Relaxed point defects in SrLaSbS4 (Pnma)

Each is one defect in a periodic cell, named by the atoms that it adds and removes. Nearby atoms may have rearranged, and its site needn't be the most stable one. Unless it was free, the lattice is the bulk crystal's, which may come from another functional.

Sr in place of one S atom (La12S47Sb12Sr13, charge -3, atomic moments summing to 0.5 μB), loosely relaxed in r2SCAN+rVV10:
84
Lattice="11.6754 0 0 0 12.3022 0 0 0 14.6252" pbc="T T T"
S 2.343 3.198 0.123
S 2.171 7.204 0.104
S 2.315 11.344 0.201
S 5.383 3.076 1.183
S 5.272 7.172 1.224
S 5.355 11.236 1.165
La 7.26 0.991 1.293
La 7.243 9.177 1.314
La 7.231 5.161 1.37
Sb 10.955 7.001 1.493
Sb 10.917 11.103 1.627
Sb 10.964 2.901 1.76
Sr 3.268 9.23 2.175
Sr 3.488 1.08 2.317
Sr 3.32 5.086 2.271
S 8.68 3.089 2.835
S 8.828 7.166 2.798
S 8.733 11.206 2.796
S 0.212 5.099 2.955
S 0.218 9.25 2.973
S 11.413 0.971 3.298
S 6.069 0.943 4.04
S 6.103 9.094 4.041
S 6.049 5.187 4.128
S 2.732 3.03 4.347
S 2.93 7.2 4.346
S 2.88 11.316 4.341
Sr 8.937 5.13 5.042
Sr 8.998 9.208 5.024
Sr 8.891 1.041 5.069
Sb 5.28 7.11 5.441
Sb 5.17 11.438 5.511
La 1.261 1.093 5.718
La 1.482 5.112 5.814
S 11.133 7.171 5.806
La 1.406 9.24 5.815
S 11.008 3.161 5.948
S 11.036 11.248 5.919
S 7.942 7.18 6.968
Sb 4.248 1.407 7.096
S 7.826 11.462 7.148
S 7.859 2.956 7.213
S 3.796 9.337 7.387
S 3.849 5.25 7.469
S 0.771 1.049 8.611
S 0.656 5.211 8.561
La 10.334 7.196 8.551
S 0.628 9.213 8.555
Sb 6.648 1.179 8.659
La 10.355 3.175 8.694
Sb 6.482 5.203 8.708
La 10.327 11.254 8.659
Sb 6.48 9.233 8.769
Sr 2.809 3.279 9.434
Sr 2.75 7.243 9.364
Sr 2.821 11.219 9.399
S 8.741 5.236 10
S 8.73 9.193 9.987
S 5.757 3.299 10.229
S 5.681 7.208 10.212
S 5.703 11.113 10.218
S 9.216 1.063 10.281
S 11.339 10.699 11.429
S 3.206 1.066 11.471
S 11.356 3.705 11.459
Sr 0.318 1.047 11.555
S 11.602 7.21 11.611
S 2.985 5.206 11.694
S 2.97 9.235 11.691
Sr 8.554 3.17 12.306
Sr 8.595 7.205 12.29
Sr 8.555 11.249 12.301
La 4.611 3.084 13.004
Sb 0.82 5.259 13.017
Sb 0.796 9.146 12.998
La 4.587 11.321 13
S 6.538 1.038 13.085
La 4.55 7.202 13.112
S 6.543 9.208 13.142
S 6.545 5.188 13.174
S 9.616 1.095 14.31
S 9.71 5.294 14.464
S 9.736 9.28 14.475
Sb 0.91 1.121 14.557

Sr in place of one La atom (La11S48Sb12Sr13, charge -1), relaxed in r2SCAN+rVV10:
84
Lattice="11.6754 0 0 0 12.3022 0 0 0 14.6252" pbc="T T T"
S 2.023 3.068 0.093
S 2.034 7.176 0.094
S 2.022 11.282 0.089
S 5.211 3.076 1.344
S 5.203 7.175 1.343
S 5.207 11.276 1.344
La 7.168 1.021 1.443
La 7.173 5.134 1.434
La 7.168 9.217 1.43
Sb 10.906 3.05 1.598
Sb 10.908 7.173 1.588
Sb 10.902 11.294 1.592
Sr 3.111 1.025 2.201
Sr 3.119 5.126 2.177
Sr 3.117 9.226 2.174
S 8.715 3.078 2.876
S 8.733 7.179 2.886
S 8.715 11.268 2.877
S 0.126 1.03 3.003
S 0.151 5.116 3.01
S 0.149 9.235 3.01
S 5.994 1.022 4.269
S 5.997 5.152 4.267
S 6.001 9.212 4.266
S 2.888 3.095 4.4
S 2.868 7.178 4.425
S 2.888 11.257 4.4
Sr 8.975 1.023 5.139
Sr 8.938 5.123 5.153
Sr 8.942 9.228 5.158
Sb 5.049 3.072 5.697
Sb 5.067 7.174 5.687
Sb 5.055 11.275 5.69
Sr 1.348 1.027 5.865
La 1.311 5.093 5.863
La 1.309 9.262 5.866
S 10.99 3.11 5.968
S 11.048 7.176 5.952
S 10.992 11.248 5.967
S 7.82 3.049 7.247
S 7.859 7.169 7.222
S 7.821 11.299 7.249
S 3.823 5.117 7.391
S 3.817 9.24 7.396
S 3.952 1.038 7.453
S 0.645 1.025 8.71
S 0.64 5.128 8.668
La 10.348 7.18 8.746
S 0.641 9.223 8.671
La 10.356 3.057 8.752
La 10.357 11.293 8.751
Sb 6.588 1.027 8.894
Sb 6.603 5.113 8.921
Sb 6.599 9.24 8.918
Sr 2.737 3.069 9.464
Sr 2.735 7.178 9.466
Sr 2.736 11.289 9.462
S 8.812 1.024 10.216
S 8.8 5.126 10.197
S 8.795 9.229 10.198
S 5.684 7.174 10.348
S 5.688 3.092 10.36
S 5.688 11.255 10.358
S 11.527 3.089 11.615
S 11.527 7.173 11.595
S 11.529 11.262 11.614
S 2.957 1.025 11.736
S 2.949 5.128 11.734
S 2.949 9.227 11.731
Sr 8.559 3.074 12.44
Sr 8.559 7.177 12.446
Sr 8.558 11.281 12.441
Sb 0.773 1.023 13.022
Sb 0.767 5.122 13.029
Sb 0.768 9.225 13.026
La 4.5 3.08 13.181
La 4.505 7.18 13.177
La 4.502 11.275 13.181
S 6.463 1.028 13.276
S 6.465 5.125 13.271
S 6.469 9.229 13.266
S 9.642 1.023 14.522
S 9.641 5.151 14.515
S 9.644 9.216 14.521

Sr in place of one Sb atom (La12S48Sb11Sr13, charge -1), relaxed in r2SCAN+rVV10:
84
Lattice="11.6754 0 0 0 12.3022 0 0 0 14.6252" pbc="T T T"
S 2.013 3.096 0.165
S 2.053 7.177 0.153
S 2.014 11.236 0.153
S 5.218 3.065 1.349
S 5.216 11.284 1.347
La 7.182 1.022 1.436
La 7.17 5.118 1.445
S 5.227 7.171 1.37
La 7.166 9.226 1.441
Sb 10.922 3.097 1.623
Sb 10.916 7.171 1.584
Sb 10.92 11.248 1.627
Sr 3.103 5.118 2.146
Sr 3.107 9.227 2.147
Sr 3.114 1.023 2.165
S 8.72 3.07 2.902
S 8.728 7.176 2.885
S 8.719 11.273 2.901
S 0.149 1.023 3.041
S 0.139 5.138 3.044
S 0.138 9.215 3.042
S 5.993 1.023 4.286
S 5.992 5.129 4.289
S 5.995 9.228 4.288
S 2.888 3.066 4.421
S 2.889 7.174 4.414
S 2.889 11.284 4.423
Sr 8.955 5.121 5.134
Sr 8.956 9.225 5.141
Sr 8.954 1.02 5.153
Sb 5.07 3.072 5.712
Sb 5.069 7.175 5.71
Sb 5.07 11.273 5.714
La 1.34 1.026 5.886
La 1.343 5.122 5.859
S 11.054 7.175 5.937
La 1.343 9.227 5.863
S 11.05 3.074 5.967
S 11.052 11.279 5.969
S 7.863 3.055 7.222
S 7.877 7.167 7.176
S 7.864 11.285 7.225
S 3.834 1.029 7.402
S 3.816 5.123 7.387
S 3.816 9.236 7.393
S 0.649 5.139 8.63
S 0.65 9.206 8.637
S 0.635 1.022 8.69
La 10.347 7.174 8.726
La 10.354 3.093 8.774
La 10.355 11.252 8.774
Sb 6.626 1.025 8.925
Sb 6.6 5.134 8.9
Sb 6.602 9.212 8.901
Sr 2.74 3.062 9.515
Sr 2.733 7.174 9.476
Sr 2.739 11.292 9.518
S 8.813 1.022 10.217
S 8.769 5.154 10.174
S 8.77 9.194 10.176
S 5.732 3.113 10.334
S 5.679 7.171 10.335
S 5.734 11.231 10.332
S 11.436 3.277 11.545
S 11.441 11.071 11.544
S 11.508 7.173 11.573
S 3.138 1.025 11.662
S 2.953 5.133 11.732
S 2.953 9.215 11.729
Sr 8.541 3.105 12.435
Sr 8.547 7.174 12.447
Sr 8.545 11.246 12.437
Sb 0.722 5.135 12.969
Sb 0.737 9.227 12.986
Sr 0.661 1.023 13.157
La 4.485 3.049 13.172
La 4.48 7.177 13.209
La 4.487 11.301 13.167
S 6.501 1.025 13.279
S 6.458 5.13 13.279
S 6.461 9.221 13.275
S 9.674 1.031 14.535
S 9.653 5.132 14.541
S 9.652 9.221 14.543

La in place of one S atom (La13S47Sb12Sr12, charge +1), loosely relaxed in r2SCAN+rVV10:
84
Lattice="11.6754 0 0 0 12.3022 0 0 0 14.6252" pbc="T T T"
Sb 0.864 1.051 0.013
S 2.092 7.177 0.117
S 2.302 3.154 0.221
S 2.29 11.233 0.213
La 7.34 1.023 1.203
S 5.383 3.043 1.265
S 5.247 7.183 1.325
S 5.378 11.311 1.258
La 7.219 5.16 1.383
La 7.22 9.201 1.372
Sb 10.85 7.188 1.479
Sb 10.977 3.136 1.783
Sb 10.984 11.247 1.786
Sr 3.25 9.248 2.241
Sr 3.424 1.026 2.311
Sr 3.271 5.1 2.266
S 8.71 3.086 2.831
S 8.715 11.262 2.828
S 8.75 7.184 2.867
S 0.211 5.065 3.047
S 0.198 9.29 3.042
S 11.556 1.025 3.313
S 6.019 1.005 4.21
S 5.993 5.153 4.233
S 5.985 9.244 4.248
S 2.92 7.177 4.406
S 2.923 2.992 4.506
S 2.914 11.337 4.48
Sr 8.968 1.016 5.049
Sr 8.971 5.137 5.066
Sr 8.974 9.215 5.079
Sb 5.16 7.145 5.65
Sb 5.203 2.941 5.736
Sb 5.188 11.322 5.705
La 1.237 1.021 5.776
La 1.392 5.123 5.836
S 11.096 7.169 5.839
La 1.383 9.218 5.839
S 11.029 3.097 5.956
S 11.034 11.252 5.955
S 7.918 7.164 7.022
S 7.8 2.898 7.122
S 7.798 11.438 7.12
S 3.857 5.12 7.363
S 3.839 9.265 7.366
Sb 6.447 1.057 8.486
S 0.882 1.024 8.631
S 0.668 5.163 8.575
La 10.341 7.178 8.592
S 0.664 9.183 8.579
La 10.333 3.136 8.687
La 10.325 11.207 8.681
Sb 6.529 5.191 8.833
Sb 6.523 9.194 8.831
Sr 2.747 7.177 9.408
Sr 2.845 3.228 9.47
Sr 2.831 11.122 9.483
S 8.753 5.195 10.033
S 8.745 9.156 10.033
S 9.202 1.026 10.224
S 5.732 3.205 10.226
S 5.727 11.146 10.232
S 5.675 7.18 10.265
S 11.356 3.68 11.426
S 11.35 10.666 11.425
S 3.093 1.029 11.539
La 0.205 1.02 11.63
S 11.618 7.176 11.628
S 2.997 5.17 11.72
S 2.994 9.181 11.725
Sr 8.496 3.132 12.248
Sr 8.487 11.227 12.242
Sr 8.619 7.176 12.369
S 6.509 1.03 13.089
La 4.572 3.063 13.066
Sb 0.842 5.264 13.053
Sb 0.84 9.088 13.055
La 4.57 11.294 13.064
S 6.534 5.154 13.216
La 4.549 7.178 13.177
S 6.535 9.201 13.21
S 9.698 1.022 14.098
S 9.754 5.233 14.567
S 9.752 9.096 14.555

La in place of one S atom (La13S47Sb12Sr12, charge +3), loosely relaxed in r2SCAN+rVV10:
84
Lattice="11.6754 0 0 0 12.3022 0 0 0 14.6252" pbc="T T T"
S 2.078 7.181 0.096
Sb 0.979 1.081 0.293
S 2.315 11.338 0.338
S 2.36 3.073 0.396
La 7.366 1.021 1.167
S 5.404 11.306 1.241
S 5.428 3.052 1.261
S 5.234 7.203 1.319
Sb 10.809 3.503 1.441
La 7.186 5.176 1.389
La 7.194 9.21 1.366
Sb 10.82 10.896 1.419
Sb 10.932 7.206 1.513
Sr 3.344 5.114 2.338
Sr 3.278 9.237 2.272
Sr 3.635 1.024 2.456
S 0.385 0.984 2.668
S 8.779 3.095 2.776
S 8.777 7.194 2.821
S 8.791 11.258 2.766
S 0.189 5.195 2.927
S 0.184 9.174 2.918
S 6.002 5.223 4.201
S 6.06 0.973 4.257
S 5.977 9.254 4.252
S 2.893 7.177 4.422
S 2.956 3.007 4.547
S 2.938 11.298 4.486
Sr 8.929 0.998 5.047
Sr 8.938 5.149 5.049
Sr 8.933 9.209 5.078
La 1.254 1.021 5.702
Sb 5.152 7.092 5.662
Sb 5.202 11.204 5.732
Sb 5.241 2.895 5.827
S 11.023 3.05 5.813
La 1.381 5.117 5.833
S 11.069 7.171 5.808
La 1.375 9.224 5.83
S 11.042 11.292 5.798
S 7.853 7.133 7.03
S 7.809 2.919 7.112
S 7.813 11.348 7.088
S 3.855 5.11 7.372
S 3.811 9.32 7.39
Sb 6.426 1.176 8.55
S 0.655 5.166 8.546
S 0.63 9.172 8.538
S 0.877 1.026 8.588
La 10.363 3.125 8.622
La 10.313 7.166 8.55
La 10.328 11.221 8.601
Sb 6.529 5.243 8.803
Sb 6.505 9.264 8.809
Sr 2.761 7.181 9.383
Sr 2.767 3.196 9.513
Sr 2.725 11.148 9.545
S 8.757 5.167 9.999
S 8.745 9.183 9.982
S 9.264 1.027 10.21
S 5.701 3.162 10.215
S 5.67 11.198 10.229
S 5.692 7.187 10.263
S 11.386 3.655 11.376
S 11.386 10.677 11.353
S 11.565 7.168 11.643
S 2.912 1.04 11.731
S 2.985 5.162 11.732
S 2.979 9.178 11.739
La 0.045 1.008 11.886
Sr 8.439 3.133 12.191
Sr 8.479 7.185 12.228
Sr 8.423 11.215 12.165
Sb 0.829 5.266 12.999
Sb 0.822 9.078 13.001
S 6.487 1.029 13.068
La 4.574 3.041 13.09
La 4.564 11.316 13.071
S 6.5 5.15 13.203
La 4.531 7.175 13.175
S 6.494 9.205 13.2
S 9.667 0.982 14.067
S 9.643 5.139 14.476
S 9.647 9.178 14.461

La in place of one S atom (La13S47Sb12Sr12, charge +5), loosely relaxed in r2SCAN+rVV10:
84
Lattice="11.6754 0 0 0 12.3022 0 0 0 14.6252" pbc="T T T"
S 2.029 7.173 0.068
Sb 0.995 1.031 0.329
S 2.332 3.057 0.378
S 2.336 11.309 0.38
La 7.392 1.022 1.195
S 5.415 3.024 1.265
S 5.417 11.323 1.263
Sb 10.824 3.482 1.448
La 7.194 5.126 1.399
S 5.24 7.176 1.414
La 7.195 9.222 1.395
Sb 10.829 10.878 1.446
Sb 10.91 7.177 1.539
Sr 3.309 5.085 2.31
Sr 3.306 9.264 2.307
Sr 3.633 1.022 2.481
S 0.407 1.025 2.695
S 8.807 3.088 2.79
S 8.734 7.175 2.846
S 8.81 11.262 2.787
S 0.185 5.2 2.935
S 0.184 9.153 2.932
S 6.093 1.026 4.243
S 5.988 4.925 4.308
S 5.984 9.431 4.304
S 2.854 7.175 4.387
S 2.969 3.043 4.557
S 2.97 11.308 4.557
Sr 8.929 1.022 5.096
Sr 8.947 5.135 5.07
Sr 8.944 9.214 5.067
La 1.237 1.025 5.678
Sb 5.284 3.068 5.716
Sb 5.279 11.279 5.72
S 11.065 3.06 5.781
La 1.35 5.146 5.817
La 1.351 9.207 5.811
S 11.064 11.29 5.784
Sb 4.923 7.179 5.859
S 11.011 7.179 5.854
S 7.885 3.126 7.086
S 7.883 11.215 7.089
S 7.775 7.176 7.162
S 3.874 5.283 7.349
S 3.874 9.079 7.346
S 0.683 5.166 8.532
S 0.679 9.183 8.528
S 0.849 1.027 8.597
La 10.354 3.155 8.566
La 10.353 7.167 8.608
La 10.353 11.2 8.567
Sb 6.627 5.209 8.797
Sb 6.631 9.142 8.795
Sb 6.619 1.023 8.918
Sr 2.758 7.178 9.471
Sr 2.678 3.208 9.621
Sr 2.678 11.148 9.62
S 8.791 5.16 10.038
S 8.796 9.188 10.036
S 8.907 1.026 10.053
S 5.692 3.018 10.231
S 5.692 11.331 10.231
S 5.742 7.173 10.301
S 11.395 3.616 11.308
S 11.4 10.739 11.309
S 11.588 7.178 11.642
S 2.886 1.026 11.78
S 3.007 5.168 11.773
S 3.009 9.187 11.774
La 0.073 1.028 11.968
Sr 8.448 3.162 12.238
Sr 8.449 11.193 12.237
Sr 8.476 7.176 12.269
Sb 0.831 5.264 13.012
Sb 0.83 9.091 13.01
S 6.513 1.028 13.104
La 4.579 3.024 13.125
La 4.58 11.334 13.124
S 6.495 5.141 13.231
La 4.552 7.177 13.22
S 6.495 9.213 13.228
S 9.687 1.024 14.032
S 9.653 5.142 14.481
S 9.657 9.21 14.481

La in place of one S atom (La13S47Sb12Sr12, charge -1), loosely relaxed in r2SCAN+rVV10:
84
Lattice="11.6754 0 0 0 12.3022 0 0 0 14.6252" pbc="T T T"
Sb 0.97 0.907 0.037
S 2.126 7.128 0.066
S 2.312 3.069 0.198
S 2.371 11.107 0.158
La 7.425 1.017 1.064
S 5.425 2.981 1.235
S 5.256 7.171 1.212
S 5.453 11.348 1.191
La 7.227 5.143 1.337
Sb 10.857 7.243 1.438
La 7.229 9.18 1.357
Sb 10.94 3.168 1.702
Sb 11.018 11.314 1.857
Sr 3.289 5.113 2.209
Sr 3.354 9.265 2.3
Sr 3.52 0.968 2.356
S 8.685 3.056 2.798
S 8.781 7.162 2.8
S 8.688 11.292 2.797
S 0.189 5.064 2.981
S 0.152 9.233 2.99
S 11.437 1.044 3.329
S 6.056 5.286 4.05
S 6.028 9.207 4.105
S 2.903 7.164 4.338
S 2.656 11.306 4.293
S 2.872 3.06 4.388
S 5.822 0.901 4.567
Sr 8.952 5.121 5.03
Sr 8.93 9.224 5.033
Sr 8.917 0.993 5.09
Sb 5.274 7.284 5.425
La 1.288 0.961 5.747
Sb 5.029 3.125 5.756
La 1.354 5.134 5.799
S 11.09 7.19 5.782
La 1.453 9.234 5.811
S 11.036 3.081 5.91
S 11.024 11.213 5.949
Sb 4.551 0.354 6.633
S 7.902 7.174 6.945
S 7.827 2.911 7.131
S 7.923 11.398 7.205
S 3.765 5.052 7.372
S 3.827 9.12 7.481
Sb 6.687 0.897 8.55
S 0.616 5.169 8.538
La 10.299 7.172 8.525
La 10.338 3.117 8.631
S 0.646 9.131 8.562
S 0.885 1.005 8.659
Sb 6.437 9.165 8.7
La 10.386 11.177 8.683
Sb 6.477 5.153 8.796
Sr 2.791 3.208 9.443
Sr 2.719 7.139 9.39
Sr 2.791 11.059 9.451
S 8.729 5.176 9.974
S 8.733 9.134 9.982
S 5.675 3.253 10.212
S 5.668 7.167 10.214
S 5.699 11.089 10.179
S 9.295 1.007 10.255
S 11.376 3.678 11.369
S 11.414 10.682 11.441
S 3.107 1.004 11.511
S 11.62 7.157 11.623
La 0.228 1.044 11.697
S 2.986 5.135 11.712
S 2.99 9.158 11.712
Sr 8.516 3.149 12.199
Sr 8.539 11.171 12.21
Sr 8.599 7.161 12.289
S 6.552 1.017 12.985
La 4.583 3.034 13.023
Sb 0.838 5.254 13.042
La 4.608 11.281 13.005
La 4.562 7.161 13.103
Sb 0.849 9.077 13.058
S 6.533 5.131 13.173
S 6.538 9.192 13.166
S 9.753 1.042 14.034
S 9.745 5.132 14.506
S 9.716 9.046 14.462

La in place of one S atom (La13S47Sb12Sr12, charge -3), loosely relaxed in r2SCAN+rVV10:
84
Lattice="11.6754 0 0 0 12.3022 0 0 0 14.6252" pbc="T T T"
S 9.911 4.998 0.078
S 2.129 7.047 0.13
S 2.169 11.144 0.427
S 2.204 3.191 0.485
La 7.322 1.015 1.234
S 5.358 7.227 1.289
La 7.365 9.29 1.325
S 5.37 11.309 1.304
S 5.389 3.062 1.376
La 7.308 5.155 1.39
Sb 11.409 11.43 1.53
Sb 11.158 7.359 1.678
Sb 11.07 3.355 1.908
Sr 3.327 0.987 2.31
Sr 3.391 5.189 2.321
Sr 3.37 9.262 2.349
S 8.864 11.37 2.704
S 8.702 3.044 2.847
S 8.876 7.239 2.786
S 0.359 0.919 3.211
S 0.469 5.643 3.174
S 0.36 9.242 3.159
S 6.175 5.422 4.151
S 6.157 9.302 4.248
S 6.128 0.946 4.3
S 2.993 3.032 4.488
S 3.103 7.238 4.505
S 3.085 11.314 4.585
Sr 9.24 9.277 4.906
Sr 9.133 0.991 4.983
Sr 9.131 5.212 4.995
Sb 5.352 7.201 5.646
Sb 5.193 2.98 5.84
S 11.205 3.055 5.832
La 1.477 5.172 5.837
Sb 5.617 11.305 5.807
La 1.52 1.005 5.896
La 1.529 9.252 5.924
S 11.189 7.235 5.967
S 11.236 11.305 5.966
S 8.019 11.192 6.813
S 7.974 3.318 6.975
S 8.031 7.114 7.022
S 3.906 5.054 7.355
S 3.851 9.246 7.588
Sb 4.983 1.157 8.126
Sb 6.723 5.1 8.489
La 10.33 3.116 8.565
S 0.696 5.145 8.571
La 10.376 7.153 8.648
La 10.272 11.137 8.602
S 0.76 0.985 8.71
S 0.667 9.167 8.653
Sb 6.366 9.153 8.987
Sr 2.782 7.145 9.469
Sr 2.701 3.169 9.55
Sr 2.773 11.148 9.619
S 5.646 2.947 9.85
S 9.114 0.963 10.029
S 8.733 5.136 9.987
S 8.737 9.082 10.033
S 5.675 7.128 10.307
S 5.648 11.017 10.426
S 11.222 3.658 11.384
S 11.308 10.631 11.446
La 11.661 0.988 11.593
S 11.531 7.075 11.707
S 2.866 1.02 11.757
S 2.974 5.089 11.761
S 2.877 9.118 11.809
Sr 8.168 2.989 11.939
Sr 8.257 11.125 12.076
Sr 8.509 7.138 12.331
S 6.263 0.995 13.123
Sb 0.636 9.041 13.104
S 6.494 5.038 13.216
Sb 0.768 5.133 13.151
La 4.519 7.137 13.174
La 4.372 11.221 13.201
La 4.356 3.016 13.276
S 6.411 9.18 13.256
S 9.31 0.964 13.735
S 9.631 9.137 14.271
Sb 11.616 1.506 14.523

La in place of one S atom (La13S47Sb12Sr12, charge +2, atomic moments summing to 0.6 μB), loosely relaxed in r2SCAN+rVV10:
84
Lattice="11.6754 0 0 0 12.3022 0 0 0 14.6252" pbc="T T T"
Sb 0.908 1.054 0.02
S 2.091 7.178 0.121
S 2.309 3.069 0.31
S 2.296 11.323 0.302
La 7.35 1.023 1.18
S 5.397 3.051 1.267
S 5.252 7.186 1.334
S 5.391 11.302 1.26
La 7.215 5.159 1.393
La 7.221 9.203 1.383
Sb 10.85 7.195 1.488
Sb 10.929 3.271 1.683
Sb 10.948 11.129 1.705
Sr 3.293 5.111 2.299
Sr 3.273 9.24 2.276
Sr 3.513 1.026 2.39
S 8.741 3.083 2.823
S 8.744 11.27 2.821
S 8.748 7.181 2.869
S 0.209 5.089 3.023
S 0.2 9.266 3.02
S 0.115 1.009 3.083
S 6.042 1.009 4.229
S 5.994 5.16 4.239
S 5.988 9.235 4.247
S 2.909 7.176 4.421
S 2.94 3.007 4.523
S 2.934 11.323 4.496
Sr 8.991 1.016 5.034
Sr 8.956 5.14 5.081
Sr 8.952 9.211 5.086
La 1.233 1.017 5.736
Sb 5.231 2.961 5.748
Sb 5.154 7.143 5.673
Sb 5.207 11.294 5.719
La 1.388 5.122 5.848
S 11.087 7.174 5.834
La 1.384 9.224 5.849
S 11.029 3.085 5.908
S 11.03 11.257 5.909
S 7.889 7.167 7.032
S 7.802 2.902 7.111
S 7.799 11.431 7.113
S 3.856 5.13 7.377
S 3.845 9.27 7.378
Sb 6.451 1.049 8.502
S 0.872 1.025 8.649
La 10.333 3.151 8.645
S 0.664 5.168 8.578
La 10.331 7.17 8.58
S 0.658 9.177 8.578
La 10.327 11.2 8.642
Sb 6.521 5.186 8.838
Sb 6.521 9.189 8.831
Sr 2.753 7.181 9.418
Sr 2.817 3.221 9.495
Sr 2.808 11.133 9.506
S 8.753 5.188 10.028
S 8.75 9.16 10.021
S 9.227 1.027 10.199
S 5.718 3.197 10.239
S 5.718 11.156 10.239
S 5.681 7.177 10.275
S 11.357 3.676 11.426
S 11.348 10.666 11.423
S 3.006 1.029 11.628
La 0.123 1.018 11.662
S 2.996 5.166 11.743
S 11.608 7.174 11.656
S 2.99 9.189 11.75
Sr 8.458 3.133 12.217
Sr 8.45 11.224 12.207
Sr 8.574 7.179 12.336
Sb 0.832 5.26 13.043
Sb 0.823 9.09 13.047
S 6.491 1.029 13.081
La 4.573 3.055 13.081
La 4.57 11.305 13.078
S 6.53 5.155 13.228
La 4.549 7.179 13.186
S 6.527 9.205 13.224
S 9.679 1.019 14.061
S 9.743 5.215 14.568
S 9.739 9.098 14.55

La in place of one S atom (La13S47Sb12Sr12, charge +4, atomic moments summing to 0.5 μB), loosely relaxed in r2SCAN+rVV10:
84
Lattice="11.6754 0 0 0 12.3022 0 0 0 14.6252" pbc="T T T"
S 2.075 7.176 0.123
Sb 0.972 1.034 0.312
S 2.339 3.059 0.369
S 2.342 11.309 0.371
La 7.38 1.021 1.19
S 5.41 3.03 1.269
S 5.41 11.319 1.267
Sb 10.81 3.477 1.446
La 7.193 5.136 1.4
S 5.255 7.177 1.411
La 7.194 9.214 1.396
Sb 10.814 10.88 1.441
Sb 10.927 7.178 1.54
Sr 3.3 5.1 2.297
Sr 3.296 9.249 2.291
Sr 3.615 1.022 2.472
S 0.394 1.025 2.685
S 8.788 3.088 2.795
S 8.752 7.177 2.847
S 8.792 11.261 2.794
S 0.185 5.196 2.934
S 0.183 9.158 2.934
S 6.071 1.029 4.253
S 5.985 4.991 4.286
S 5.981 9.367 4.28
S 2.867 7.176 4.397
S 2.964 3.05 4.545
S 2.96 11.297 4.542
Sr 8.918 1.022 5.096
Sr 8.93 5.135 5.085
Sr 8.929 9.213 5.086
La 1.242 1.025 5.672
Sb 5.286 3.095 5.715
Sb 5.276 11.252 5.717
S 11.045 3.06 5.807
La 1.356 5.137 5.823
Sb 4.972 7.176 5.824
S 11.026 7.173 5.846
La 1.351 9.21 5.823
S 11.044 11.294 5.809
S 7.853 3.071 7.104
S 7.802 7.175 7.131
S 7.85 11.269 7.108
S 3.871 9.109 7.35
S 3.87 5.258 7.355
S 0.673 5.161 8.545
S 0.676 9.189 8.547
S 0.89 1.023 8.566
La 10.358 3.115 8.611
La 10.351 7.177 8.6
La 10.358 11.231 8.614
Sb 6.428 1.027 8.776
Sb 6.607 5.196 8.818
Sb 6.61 9.162 8.814
Sr 2.753 7.178 9.462
Sr 2.745 3.19 9.561
Sr 2.748 11.164 9.561
S 8.793 5.162 10.031
S 8.792 9.191 10.032
S 9.213 1.024 10.191
S 5.706 3.071 10.246
S 5.709 11.28 10.245
S 5.729 7.174 10.303
S 11.395 3.652 11.366
S 11.398 10.699 11.367
S 11.582 7.177 11.649
S 2.891 1.024 11.762
S 3 5.164 11.757
S 3.001 9.191 11.758
La 0.048 1.024 11.899
Sr 8.438 3.133 12.215
Sr 8.44 11.222 12.217
Sr 8.482 7.176 12.268
Sb 0.834 5.259 13.009
Sb 0.835 9.093 13.01
S 6.492 1.027 13.099
La 4.571 3.04 13.116
La 4.572 11.315 13.115
S 6.5 5.146 13.231
La 4.539 7.179 13.224
S 6.503 9.208 13.229
S 9.667 1.023 14.061
S 9.647 5.147 14.493
S 9.65 9.203 14.492

La in place of one S atom (La13S47Sb12Sr12, charge -4, atomic moments summing to 0.6 μB), loosely relaxed in r2SCAN+rVV10:
84
Lattice="11.6754 0 0 0 12.3022 0 0 0 14.6252" pbc="T T T"
S 9.905 4.943 0.1
S 2.173 7.13 0.132
S 2.186 11.143 0.317
S 2.284 3.178 0.365
La 7.345 1.003 1.255
S 5.415 3.052 1.294
S 5.352 7.176 1.264
S 5.398 11.296 1.296
La 7.325 5.132 1.425
La 7.338 9.227 1.37
Sb 11.043 7.255 1.532
Sb 11.278 11.325 1.691
Sb 11.126 3.281 2.01
Sr 3.362 0.999 2.263
Sr 3.387 5.168 2.295
Sr 3.367 9.214 2.261
S 8.896 7.194 2.809
S 8.887 11.332 2.783
S 8.762 2.998 2.881
S 0.303 9.243 3.022
S 0.426 5.557 3.099
S 0.342 0.885 3.208
S 6.164 5.3 4.112
S 6.181 9.085 4.09
S 6.077 1.003 4.213
S 2.95 3.062 4.405
S 3.003 11.274 4.439
S 3.07 7.209 4.471
Sr 9.081 9.244 5.035
Sr 9.055 5.149 5.081
Sr 8.982 0.993 5.153
Sb 5.431 7.207 5.538
Sb 5.197 2.956 5.801
La 1.483 5.142 5.849
Sb 5.263 11.385 5.803
La 1.521 1.008 5.902
S 11.184 3.06 5.852
S 11.197 7.212 5.895
La 1.492 9.241 5.872
S 11.183 11.288 5.938
S 7.915 3.179 7.021
S 8.016 7.181 6.972
S 7.92 11.176 7.007
S 3.876 5.017 7.442
S 3.865 9.296 7.481
Sb 4.353 1.017 7.659
La 10.272 3.134 8.578
S 0.666 5.152 8.582
La 10.35 7.162 8.59
S 0.667 9.17 8.605
La 10.256 11.179 8.603
S 0.697 1.016 8.738
Sb 6.514 5.068 8.866
Sb 6.458 9.24 8.897
Sr 2.779 7.162 9.418
Sr 2.793 3.17 9.551
Sr 2.785 11.155 9.563
S 8.767 5.2 10.047
S 8.75 9.103 10.04
S 9.123 1.007 10.125
S 5.663 7.16 10.309
S 5.712 3.292 10.385
S 5.681 11.039 10.382
S 11.312 3.651 11.437
S 11.319 10.614 11.448
La 0.025 0.967 11.597
S 2.934 1.029 11.722
S 11.571 7.129 11.693
S 2.964 5.16 11.755
S 2.927 9.143 11.772
Sr 8.321 3.08 12.092
Sr 8.297 11.189 12.089
Sr 8.58 7.185 12.353
S 6.38 0.993 13.149
La 4.524 3.073 13.13
Sb 0.805 5.202 13.092
Sb 0.76 9.091 13.119
La 4.569 7.164 13.166
La 4.436 11.253 13.159
S 6.599 5.155 13.292
S 6.479 9.198 13.261
S 9.482 0.95 13.852
S 9.695 9.124 14.393
Sb 0.228 1.515 14.548
